Relaxed surfaces of Ti2O3 (Immm)

Miller indices refer to the conventional cell with roughly a = 3.1 Å, b = 3.8 Å, c = 9.6 Å. A slab's termination, or an adsorbate's site, needn't be the most stable one. Unless it was free, the lattice is the bulk crystal's, which may come from another functional.

A (103) slab (96 O and 64 Ti atoms), relaxed in r2SCAN+U with the first 40 atoms held:
160
Lattice="7.6704 0 0 0 26.5741 0 0 0 21.7259" pbc="T T F"
O 3.814 5.854 6.031
O 0.021 6.004 6.015
O 1.893 12.488 6.037
O 5.775 12.652 6.013
O 7.659 19.133 6.033
O 3.848 19.292 6.003
O 5.731 25.784 6.029
O 1.937 25.939 6.014
Ti 1.909 1.467 6.32
Ti 5.745 1.476 6.301
Ti 3.825 8.116 6.306
Ti 7.662 8.111 6.316
Ti 5.745 14.747 6.319
Ti 1.908 14.763 6.301
O 5.731 16.693 6.349
Ti 3.832 21.407 6.311
Ti 7.666 21.397 6.3
O 3.823 23.344 6.347
O 1.903 3.409 6.351
O 5.824 3.503 6.377
Ti 1.899 5.501 6.417
Ti 5.693 5.507 6.418
O 3.921 10.146 6.382
O 7.648 10.051 6.353
Ti 3.764 12.142 6.42
Ti 7.645 12.143 6.42
O 1.967 16.785 6.381
Ti 1.898 18.805 6.416
Ti 5.758 18.783 6.41
O 0.072 23.433 6.383
Ti 3.815 25.433 6.414
Ti 7.605 25.436 6.418
O 3.883 1.045 6.466
O 7.616 1.038 6.466
O 1.967 7.685 6.468
O 5.697 7.676 6.472
O 0.048 14.33 6.471
O 3.778 14.32 6.468
O 1.867 20.974 6.468
O 5.806 20.965 6.462
O 1.922 1.352 8.343
O 0.001 7.989 8.341
O 5.756 14.636 8.342
O 3.839 21.273 8.334
O 5.749 1.345 8.355
Ti 1.912 3.522 8.384
Ti 5.752 3.527 8.372
O 3.832 7.993 8.364
Ti 3.822 10.174 8.376
Ti 7.663 10.164 8.387
O 1.916 14.624 8.359
Ti 1.918 16.818 8.371
Ti 5.751 16.81 8.381
O 7.665 21.283 8.361
Ti 3.82 23.448 8.386
Ti 7.658 23.459 8.373
O 1.915 5.592 8.48
O 5.762 5.605 8.484
O 3.849 12.247 8.484
O 7.651 12.233 8.482
O 1.958 18.889 8.472
O 5.746 18.873 8.458
O 3.823 25.52 8.475
O 7.657 25.536 8.486
Ti 3.843 1.013 8.643
Ti 7.667 1.018 8.639
Ti 1.92 7.657 8.649
Ti 5.741 7.662 8.641
Ti 0.006 14.302 8.643
Ti 3.83 14.306 8.637
Ti 1.901 20.94 8.646
Ti 5.753 20.94 8.639
O 0.007 3.154 8.704
O 3.833 3.154 8.708
O 1.91 9.798 8.7
O 5.756 9.791 8.716
O 0 16.44 8.707
O 3.84 16.435 8.712
O 1.915 23.079 8.706
O 5.743 23.08 8.708
O 1.919 3.493 10.521
O 5.744 3.5 10.522
O 3.835 10.149 10.527
O 7.664 10.145 10.526
O 1.918 16.766 10.534
O 5.756 16.777 10.515
O 3.835 23.432 10.518
O 7.66 23.423 10.532
Ti 1.906 5.628 10.591
Ti 5.753 5.636 10.585
Ti 0.002 12.279 10.588
Ti 3.822 12.286 10.582
Ti 1.918 18.924 10.598
Ti 5.753 18.924 10.592
Ti 0 25.56 10.587
Ti 3.824 25.56 10.588
O 0.014 1.043 10.745
O 1.922 20.978 10.749
O 5.747 20.992 10.749
O 3.853 1.057 10.753
Ti 3.839 3.124 10.845
O 1.924 7.688 10.751
O 5.755 7.707 10.756
Ti 5.741 9.776 10.845
O 3.874 14.341 10.753
O 7.659 14.341 10.754
Ti 0.002 16.412 10.84
Ti 3.834 16.415 10.842
Ti 5.741 23.054 10.849
Ti 7.667 3.119 10.856
O 3.832 5.298 10.888
O 7.669 5.309 10.874
Ti 1.912 9.764 10.861
O 1.916 11.949 10.87
O 5.756 11.954 10.897
O 0.001 18.569 10.878
O 3.837 18.571 10.873
Ti 1.902 23.048 10.855
O 1.919 25.232 10.868
O 5.751 25.229 10.894
O 1.907 18.929 12.697
O 5.754 18.933 12.675
Ti 0.041 1.126 12.814
Ti 3.842 1.135 12.815
O 7.598 3.144 12.846
O 1.86 5.593 12.773
O 5.797 5.621 12.756
Ti 1.882 7.778 12.819
Ti 5.753 7.787 12.815
O 1.97 9.803 12.848
O 0.053 12.267 12.768
O 3.785 12.277 12.76
Ti 0.011 14.439 12.811
Ti 3.823 14.446 12.81
Ti 1.852 21.05 12.821
Ti 5.712 21.043 12.818
O 0.059 25.521 12.775
O 3.787 25.541 12.754
O 3.852 3.235 12.878
Ti 3.836 5.172 12.91
Ti 7.666 5.167 12.928
O 5.733 9.888 12.883
Ti 1.918 11.831 12.928
Ti 5.748 11.82 12.917
O 3.863 16.515 12.875
O 7.637 16.5 12.879
Ti 7.661 18.433 12.926
Ti 3.831 18.46 12.917
O 1.984 23.057 12.853
O 5.753 23.159 12.884
Ti 1.92 25.086 12.924
Ti 5.753 25.092 12.919
O 5.739 0.638 13.219
O 1.932 0.794 13.197
O 3.845 7.287 13.219
O 7.656 7.45 13.199
O 5.755 13.952 13.223
O 1.918 14.116 13.188
O 3.859 20.599 13.239
O 7.652 20.599 13.259
